Relaxed structures from a DFT study of an O vacancy near the interface of amorphous Al2O3 on amorphous In3GaZn2O8

They can include metastable forms and reference structures, such as a clean host or a free molecule. Learned potentials proposed many of the starting structures, and made any amorphous part.

A periodic cell (Al104Ga20In60O315Zn40, charge +2), relaxed in HSE06:
539
Lattice="11 11 0 -11 11 0 0 0 26.1985" pbc="T T T"
O 0.33 10.062 0.22
O 0.311 21.051 0.214
O -3.459 9.457 0.256
O 7.532 9.47 0.291
In -2.729 3.527 0.381
O 5.428 7.139 0.387
In -2.772 14.536 0.384
O -5.474 7.163 0.599
In 2.562 3.733 0.652
In 2.573 14.755 0.664
Zn -4.073 11.218 0.784
Zn 6.926 11.25 0.815
Zn -7.404 11.328 0.764
Zn 3.616 11.346 0.779
O -1.771 5.18 1.036
O -1.8 16.192 0.99
Ga -5.295 16.299 0.99
Ga -5.26 5.29 1.059
In 3.436 7.458 1.127
In -1.615 9.09 1.09
O -4.978 14.233 1.109
In 3.459 18.452 1.089
O 1.308 18.706 1.133
In -1.604 20.1 1.076
O 1.304 7.717 1.155
O 6.005 14.23 1.166
O 3.848 5.214 1.408
In 0.092 6.013 1.421
O 3.864 16.218 1.428
In 0.076 17.014 1.403
Zn 0.057 2.407 1.623
Zn 0.055 13.408 1.608
O -1.813 2.259 1.712
O -7.729 9.664 1.74
O -1.816 13.263 1.682
O 3.276 9.67 1.752
Zn -9.664 9.702 1.946
O -7.687 13.03 1.909
O 3.307 13.041 1.931
Zn 1.337 9.73 1.956
O 1.052 3.963 2.279
O 1.036 14.973 2.268
O -1.531 7.487 2.413
O -5.133 11.128 2.42
O 5.851 11.147 2.441
O -1.539 18.486 2.386
O -2.134 10.5 2.583
O 8.859 10.506 2.579
O -10.126 11.788 2.572
O 0.868 11.791 2.57
Zn -2.538 5.728 2.736
In -5.62 13.131 2.735
O -4.5 16.732 2.68
Zn -2.559 16.738 2.702
O -4.477 5.681 2.771
In 5.362 13.149 2.785
O -7.09 7.263 3.146
O 3.943 7.255 3.156
Zn 4.128 5.15 3.404
Zn 4.127 16.18 3.431
Zn -2.12 2.712 3.541
Ga -0.665 11.084 3.506
Ga 10.331 11.09 3.496
Ga -8.639 12.533 3.469
Ga 2.349 12.533 3.476
Zn -2.117 13.71 3.514
O 0.588 6.493 3.615
In -6.737 9.431 3.568
O 0.259 9.439 3.643
In 4.258 9.451 3.589
O 0.561 17.492 3.602
O 0.242 20.432 3.621
O -3.828 12.96 3.929
O -1.555 4.494 4.031
O 7.167 12.967 3.962
O -1.578 15.502 3.992
Ga -0.779 7.726 4.112
In -3.739 10.695 4.132
In 7.257 10.702 4.144
Ga -0.805 18.727 4.095
O -4.867 8.932 4.207
O 6.134 8.935 4.186
O -6.255 14.486 4.152
O 4.729 14.514 4.208
In 0.653 4.426 4.311
Zn 2.337 7.083 4.305
O -7.482 11.327 4.284
O 3.5 11.331 4.308
In 0.643 15.427 4.302
Zn 2.305 18.089 4.271
O -0.954 1.476 4.619
In -4.562 6.903 4.593
In 6.4 6.908 4.563
O -0.96 12.486 4.604
O 2.683 5.248 4.831
O 2.658 16.265 4.846
O 1.779 2.566 4.884
O 1.77 13.574 4.881
O -2.45 7.135 5.004
O -2.479 18.133 4.974
O -8.069 8.686 5.215
O 2.952 8.68 5.237
Zn 1.199 9.48 5.384
Zn 1.173 20.478 5.361
O -2.186 10.173 5.591
O 8.81 10.166 5.585
In -4.69 13.885 5.587
In 6.318 13.88 5.63
O -4.136 4.99 5.701
O -4.164 15.996 5.652
O -0.151 8.091 5.895
O -0.181 19.094 5.88
Zn -6.669 11.524 6.018
O -4.649 11.508 5.971
O 6.341 11.483 5.99
In -2.06 15.987 6.023
In -2.034 4.979 6.06
Zn 4.322 11.499 6.052
In 3.1 3.866 6.225
In 3.126 14.855 6.201
O 0.118 4.838 6.295
O -5.825 6.93 6.275
O 5.174 6.947 6.28
O 0.077 15.835 6.271
Zn 1.156 1.569 6.505
In 9.139 12.04 6.473
In -1.866 12.055 6.457
Zn 1.168 12.57 6.509
O -6.472 13.398 6.611
O 4.527 13.379 6.622
O -2.9 13.949 6.747
O -2.879 2.942 6.77
In -2.105 8.402 6.815
In -2.148 19.394 6.797
O -9.804 10.634 6.853
O 1.193 10.64 6.875
Zn 0.355 17.556 7.03
Zn 0.378 6.562 7.065
In -7.137 8.237 7.077
In 3.885 8.251 7.134
Zn -5.158 5.446 7.317
Zn -5.152 16.455 7.297
O -0.394 1.949 7.523
O -0.401 12.969 7.49
O -1.651 6.413 7.645
O -6.658 10.286 7.584
O 4.308 10.285 7.624
O -1.674 17.413 7.619
O 2.124 13.807 7.739
O 2.125 2.79 7.75
O 1.762 18.737 7.838
O 1.781 7.75 7.874
O -3.829 8.761 7.923
O 7.171 8.737 7.959
In 6.435 10.747 7.993
In -4.545 10.766 7.956
O 4.154 4.698 8.078
O 4.178 15.686 8.112
Ga 0.929 9.457 8.221
Ga 0.916 20.446 8.19
O 8.355 11.541 8.391
O -2.651 11.561 8.394
In -6.995 13.523 8.697
In 4.002 13.517 8.703
O -0.826 9.14 8.789
In -3.235 13.755 8.845
O -0.828 20.145 8.792
O -4.175 4.833 8.948
O 5.958 12.688 8.933
In 7.776 13.75 8.862
O -4.196 15.791 8.91
O -5.063 12.66 8.965
In 0.367 2.957 9.108
In 0.347 13.96 9.084
O -6.657 8.015 9.168
O 4.368 8.012 9.234
Zn -2.375 16.56 9.214
Zn -2.329 5.561 9.256
O -1.562 3.802 9.718
In -4.48 8.031 9.732
In -7.049 10.108 9.746
O -1.571 14.814 9.707
Zn 2.231 7.499 9.823
In 6.547 8.131 9.841
O -9.163 9.633 9.785
O 1.826 9.635 9.837
Zn 2.267 18.483 9.772
In 3.958 10.093 9.869
In 4.776 5.221 10.025
O -7.731 12.068 10.017
O 3.27 12.064 10.026
In 9.306 11.058 10.14
In 4.859 16.148 10.082
O 6.072 10.157 10.18
In -1.74 11.075 10.169
Ga -0.887 8.045 10.334
O -4.921 10.034 10.258
Ga -0.863 19.004 10.298
O -0.099 1.279 10.388
O 1.788 3.711 10.394
O -2.535 7.18 10.392
O -0.141 12.299 10.366
O 1.793 14.651 10.385
O -2.515 18.164 10.384
O 0.483 6.893 10.633
O 0.531 17.897 10.623
Zn -9.47 11.375 10.69
Zn 1.499 11.407 10.682
O 4.644 14.207 10.719
O -6.406 14.273 10.722
Zn 5.982 12.554 10.934
O 7.995 12.63 10.897
O -3.049 12.672 10.906
O 3.17 6.297 11.045
Zn -5.047 12.812 10.988
O 3.184 17.265 11.017
O 5.976 6.51 11.116
O -5.051 6.563 11.161
O -1.187 9.517 11.506
Ga -8.049 13.743 11.55
Ga 3.011 13.694 11.547
O -1.091 20.476 11.499
In 1.402 16.214 11.742
In 1.39 5.296 11.838
In -1.797 2.946 11.899
O -7.294 9.518 11.879
In -1.792 13.937 11.922
O 3.71 9.543 12.019
Zn -3.203 17.328 12.11
Zn -3.197 6.428 12.163
In -6.668 7.473 12.264
In 4.446 7.491 12.257
Zn -5.273 10.232 12.264
O 2.086 12.275 12.338
O -8.85 12.227 12.385
O -0.156 3.949 12.45
O -0.26 15.092 12.48
O -3.057 4.555 12.606
O -3.165 15.47 12.637
O -5.639 12.048 12.652
O 5.372 12.172 12.723
O 2.832 4.058 12.832
O 6.173 8.5 12.811
O 2.93 15.059 12.791
Zn 5.509 10.289 12.888
O -5.048 8.5 12.992
Ga -1.209 19.94 13.239
Ga -1.109 8.99 13.295
O -0.97 12.43 13.344
O -0.954 1.405 13.375
O -2.364 18.528 13.408
O -2.415 7.687 13.461
In 2.417 9.499 13.639
Ga 0.845 12.479 13.639
Ga 0.849 1.458 13.65
O 0.591 8.41 13.73
In -8.069 9.961 13.683
O 1.018 16.731 13.84
O 3.329 7.536 13.94
O 3.065 18.72 13.943
O 0.864 5.684 13.992
Al -0.039 4.216 14.17
Ga 5.914 13.035 14.223
O -5.52 14.555 14.226
Al -3.825 15.059 14.201
Al 0.017 15.338 14.191
Al -3.481 4.218 14.285
Ga -5.063 12.66 14.286
O 5.678 14.871 14.256
Zn 3.703 4.229 14.449
Zn 3.807 15.319 14.397
O 0.234 19.402 14.359
O -3.322 13.367 14.491
O 7.718 13.416 14.454
Al 1.473 18.19 14.539
In 7.197 8.47 14.637
O -9.561 10.965 14.621
O 1.328 10.982 14.608
In -3.881 8.654 14.655
O 1.003 13.967 14.713
O 0.971 2.903 14.782
O -1.6 9.943 14.83
O 9.273 9.962 14.758
O 6.366 10.372 14.763
O -4.56 10.657 14.766
Al 0.734 7.104 14.93
O -1.556 4.495 15.029
In -1.845 12.087 15.256
In 9.113 12.091 15.262
O -1.302 15.606 15.309
O -3.82 16.48 15.333
O -3.723 5.698 15.354
Al 3.581 7.611 15.71
O 3.039 9.36 15.718
O -7.734 9.49 15.728
O -0.817 7.262 15.828
O 4.047 16.842 15.83
Al -0.732 19.909 15.836
O 4.038 5.792 15.898
Al -2.035 5.962 15.948
O 5.273 12.56 15.944
O 5.688 7.641 15.958
Al -7.298 7.704 15.985
O -5.381 7.706 15.972
Al -2.197 16.946 16.022
O -5.768 12.496 16.068
O -1.941 18.666 16.149
O 1.921 6.91 16.205
O 1.916 17.922 16.198
O 3.02 3.56 16.328
Al -1.235 8.971 16.307
Al 1.82 10.544 16.301
Al -9.041 10.554 16.348
O 3.077 14.567 16.256
Al 5.737 5.759 16.402
Al -5.231 5.858 16.369
Al 6.141 11.04 16.351
Al -4.778 11.071 16.463
Al 1.247 13.672 16.479
Al 1.22 2.677 16.562
O -2.923 8.483 16.634
O -0.568 13.108 16.644
O -0.609 2.098 16.711
Al 2.404 16.229 16.71
Al 2.378 5.245 16.758
O 7.824 11.379 16.829
O -3.075 11.36 16.882
O -8.917 12.19 16.922
O 2.083 12.189 16.876
O 0.43 20.709 16.898
O 0.271 9.721 16.958
Al -6.48 13.826 17.011
Al 4.566 13.859 16.975
O 0.684 4.365 17.082
O 0.744 15.342 17.059
O 5.728 15.203 17.218
Al -1.196 14.665 17.273
O -5.295 15.133 17.259
Al -1.248 3.592 17.433
O 5.388 9.859 17.403
O -2.116 5.173 17.528
Al -4.439 8.252 17.534
O -5.465 9.81 17.46
O -2.182 16.178 17.615
Al 5.887 8.094 17.711
O -2.946 13.868 17.765
O 8.023 13.896 17.839
O -7.168 7.782 17.886
O -4.383 6.413 17.968
O 4.034 7.819 18.042
O -4.483 17.369 17.987
Al -3.743 4.482 18.12
Al -3.754 15.381 18.145
O -8.374 10.281 18.209
O 2.503 10.307 18.182
Al -6.889 9.423 18.403
Al 4.002 9.564 18.429
Al 7.895 12.239 18.374
Al -3.057 12.257 18.394
O 2.583 5.395 18.507
O 4.2 13.039 18.469
O -6.83 13.065 18.534
O 2.584 16.342 18.458
Al 0.822 9.637 18.706
Al 2.522 12.195 18.746
Al 0.829 20.641 18.677
O 1.419 2.624 18.826
Al -8.477 12.162 18.775
O 1.434 13.614 18.841
Al 2.704 17.985 18.997
Al 1.126 4.426 19.108
Al 2.835 7.013 19.126
O -0.797 14.533 19.11
Al 1.107 15.408 19.058
O -0.822 3.525 19.205
O 1.415 8.037 19.22
O 6.725 8.527 19.221
O -4.544 11.636 19.155
O 6.441 11.635 19.168
O 1.336 19.033 19.166
O -4.175 8.537 19.282
O -0.822 9.105 19.322
O -0.823 20.137 19.293
O -1.673 11.932 19.42
O 9.324 11.911 19.375
O 0.04 16.797 19.405
Al -0.129 1.889 19.547
O 0.042 5.786 19.469
O -10.186 11.255 19.532
Al -0.125 12.91 19.543
O 0.756 11.248 19.572
Al -3.782 6.81 19.722
Al -3.799 17.835 19.692
O -3.502 4.791 19.873
Al -0.32 7.46 19.948
O -3.502 15.695 19.877
Al -1.57 16.059 19.889
Al -0.354 18.47 19.892
Al -1.564 5.071 19.985
Al -5.939 12.549 20.01
Al 5.052 12.564 20.001
O -2.093 17.828 20.002
O -2.069 6.836 20.058
O 4.494 9.605 20.103
O -6.478 9.373 20.166
Al -4.627 10.001 20.312
Al 6.296 9.997 20.299
Al -1.512 10.389 20.287
Al 9.442 10.372 20.257
O -7.666 11.88 20.445
O 3.309 11.955 20.446
O 3.427 17.813 20.583
O 3.527 6.778 20.726
O 1.826 4.336 20.931
O -5.082 6.418 20.886
O 6.013 6.354 20.932
O 1.814 15.371 20.91
O 7.926 10.19 21.026
O -5.094 13.83 21.001
O 5.893 13.9 20.959
O -3.034 10.234 21.068
O 0.419 1.921 21.279
Al -6.174 7.787 21.333
O 0.41 12.956 21.286
Al -4.791 15.6 21.311
Al 6.111 15.678 21.339
O -5.437 11.37 21.392
O 5.582 11.445 21.427
O -8.965 9.838 21.546
O 2.019 9.873 21.545
Al -7.234 10.47 21.514
Al 3.749 10.493 21.507
Al -10.074 11.209 21.455
Al 0.924 11.248 21.477
O -1.167 15.665 21.585
O 0.131 18.449 21.606
O -1.163 4.659 21.658
Al 2.919 5.48 21.733
O 0.152 7.454 21.655
O 10.37 10.451 21.731
Al 2.925 16.53 21.672
Al 4.943 7.503 21.813
O -0.615 10.457 21.771
O -4.835 8.812 21.977
O 6.132 8.834 21.981
Al 1.335 3.111 22.103
Al 1.347 14.146 22.088
O 4.339 15.604 22.236
O 4.336 4.561 22.297
Al -4.478 12.664 22.325
Al 6.49 12.768 22.286
Al 1.681 8.211 22.418
Al 1.664 19.176 22.39
Al 0.082 16.785 22.492
Al 0.101 5.788 22.559
O -7.397 8.334 22.584
O 3.555 8.436 22.643
Al 7.536 9.621 22.643
Al -3.453 9.602 22.661
O -2.832 13.313 22.699
O 8.149 13.329 22.704
O -3.837 4.878 22.838
O -3.809 15.847 22.835
O 1.858 17.342 22.815
O 1.874 6.343 22.857
Al -2.194 4.127 23.001
O -8.294 13.382 23.011
O 2.717 13.467 23.039
Al -2.152 15.146 22.973
O -7.05 10.922 23.305
O 3.961 10.987 23.304
O 0.59 15.086 23.329
O 0.637 4.074 23.354
O -10.037 11.403 23.436
Al -0.573 21.025 23.425
O -2.045 8.922 23.486
Al -0.578 10.027 23.454
O 0.989 11.456 23.451
Al -6.895 14.323 23.516
Al 4.117 14.42 23.533
O -2.051 19.928 23.456
O 5.113 6.748 23.592
O -3.993 11.096 23.558
O 7.055 11.117 23.591
O -5.449 13.33 23.694
O 5.561 13.398 23.698
O -1.248 16.909 23.715
O -1.212 5.913 23.776
O 0.716 8.841 23.887
Al -8.404 11.828 23.883
Al 2.619 11.901 23.893
O 0.7 19.81 23.857
O -6.018 6.489 24.047
Al -4.492 16.828 24.149
Al -4.491 5.78 24.236
Al -6.895 7.945 24.214
Al 8.475 12.465 24.247
Al 4.097 8.062 24.257
Al -5.608 10.831 24.342
Al 5.403 10.909 24.336
Al -2.435 12.561 24.269
Al -1.794 7.399 24.426
Al -1.794 18.402 24.391
O -1.668 3.389 24.616
O -1.188 11.341 24.592
O 9.796 11.325 24.578
O -1.662 14.379 24.61
O -3.486 7.123 24.848
O -5.652 9.127 24.826
O 5.354 9.203 24.843
O -3.499 18.154 24.817
Al 0.06 3.834 24.977
Al 0.074 14.833 24.969
O -7.03 14.36 25.296
O 3.99 14.409 25.314
O 2.777 19.055 25.346
Al 0.488 0.591 25.372
O 2.778 8.027 25.373
Al 0.52 11.596 25.369
O -4.553 15.68 25.492
O -4.45 4.614 25.571
Al 0.969 8.413 25.639
O -8.692 11.578 25.557
O 2.336 11.599 25.566
O -3.561 12.819 25.63
Al -5.336 13.584 25.573
Al 5.679 13.636 25.608
Al 0.973 19.399 25.615
O 7.442 12.809 25.66
O -0.78 7.778 25.808
Al -4.498 8.217 25.819
Al 6.513 8.261 25.802
O -5.822 11.765 25.844
O 5.179 11.813 25.85
O -0.786 18.769 25.782
O 0.445 2.314 25.862
O 0.459 13.32 25.855
O 1.001 4.928 25.991
O 1.002 15.935 25.98
